Relaxed point defects in Lu6Hf3N10 (Cmc21)

Each is one defect in a periodic cell, named by the atoms that it adds and removes. Nearby atoms may have rearranged, and its site needn't be the most stable one. Unless it was free, the lattice is the bulk crystal's, which may come from another functional.

One interstitial He atom (HeHf18Lu36N60), relaxed in r2SCAN with the lattice free:
115
Lattice="4.8771 -5.4381 0.0039 4.8771 5.4381 -0.0039 0 -0.0195 27.6744" pbc="T T T"
N 3.256 -0.041 0.063
N 6.507 -0.047 0.073
N 4.882 5.391 0.069
Lu 1.63 1.453 0.715
Lu 4.881 1.453 0.715
Lu 8.133 1.453 0.72
N 4.881 -2.526 1.555
N 3.256 2.91 1.552
N 6.507 2.912 1.551
Lu 3.256 -1.031 2.163
Lu 6.507 -1.032 2.164
Lu 4.882 4.406 2.16
N 1.63 0.525 2.935
N 4.881 0.525 2.935
N 8.133 0.525 2.938
Hf 4.882 -3.533 3.659
Hf 3.256 1.905 3.655
Hf 6.507 1.905 3.655
N 3.256 -2.09 4.259
N 6.507 -2.092 4.262
N 4.881 3.346 4.258
Hf 1.63 -0.621 5.14
Hf 4.881 -0.621 5.14
Hf 8.133 -0.62 5.14
N 4.882 -4.667 5.438
N 3.256 0.771 5.434
N 6.507 0.771 5.434
Lu 3.256 -3.231 6.944
Lu 6.507 -3.231 6.94
N 1.63 -1.664 6.893
N 4.882 -1.664 6.893
N 8.133 -1.664 6.893
Lu 4.882 2.207 6.936
N 4.881 -4.622 8.265
N 3.256 0.817 8.262
N 6.508 0.817 8.262
Hf 1.63 -0.577 8.678
Hf 4.881 -0.577 8.678
Hf 8.133 -0.577 8.677
N 3.256 -1.924 9.536
N 6.507 -1.923 9.539
N 4.881 3.515 9.536
Lu 4.881 -3.472 10.143
Lu 3.256 1.966 10.138
Lu 6.507 1.966 10.139
N 1.629 0.514 10.977
N 4.882 0.514 10.977
N 8.133 0.514 10.979
Lu 3.256 -0.975 11.623
Lu 6.507 -0.976 11.621
Lu 4.882 4.462 11.617
N 4.881 -2.439 12.439
N 3.256 3.001 12.441
N 6.508 2.999 12.435
Lu 1.63 1.502 13.054
Lu 4.881 1.502 13.054
Lu 8.133 1.502 13.054
N 4.88 -5.397 13.885
N 3.256 0.04 13.868
N 6.508 0.041 13.881
Lu 1.629 -1.456 14.526
Lu 4.882 -1.456 14.526
Lu 8.133 -1.457 14.527
N 3.256 -2.915 15.366
N 6.505 -2.914 15.36
N 4.884 2.524 15.357
Lu 4.884 -4.406 15.971
Lu 3.256 1.032 15.966
Lu 6.505 1.032 15.967
N 1.64 -0.526 16.733
N 4.871 -0.526 16.733
N 8.133 -0.52 16.762
Hf 3.256 -1.896 17.455
Hf 6.507 -1.901 17.477
Hf 4.881 3.537 17.473
N 4.872 -3.349 18.082
N 3.256 2.082 18.06
N 6.517 2.089 18.078
Hf 1.637 0.616 18.941
Hf 4.874 0.616 18.941
Hf 8.133 0.638 18.936
N 6.446 -0.756 19.212
N 4.942 4.682 19.208
N 3.256 -0.777 19.253
Lu 4.883 -2.193 20.732
He 8.133 -0.491 20.656
N 1.6 1.601 20.747
N 4.912 1.601 20.747
N 8.133 1.699 20.727
Lu 6.505 3.245 20.728
Lu 3.256 2.99 20.985
N 3.256 -0.842 22.115
N 4.914 4.576 22.149
N 6.475 -0.862 22.153
Hf 1.61 0.516 22.539
Hf 4.902 0.516 22.539
Hf 8.133 0.596 22.54
N 3.256 1.925 23.338
N 4.861 -3.562 23.425
N 6.527 1.876 23.421
Lu 3.256 -1.989 23.999
Lu 6.498 -1.996 24.016
Lu 4.891 3.442 24.012
N 1.638 -0.535 24.845
N 4.874 -0.535 24.845
N 8.133 -0.551 24.857
Lu 4.877 -4.492 25.497
Lu 6.512 0.946 25.493
Lu 3.256 0.955 25.473
N 3.256 -3.026 26.316
N 6.506 -3.027 26.305
N 4.883 2.411 26.301
Lu 1.633 -1.526 26.924
Lu 4.879 -1.526 26.924
Lu 8.133 -1.529 26.926
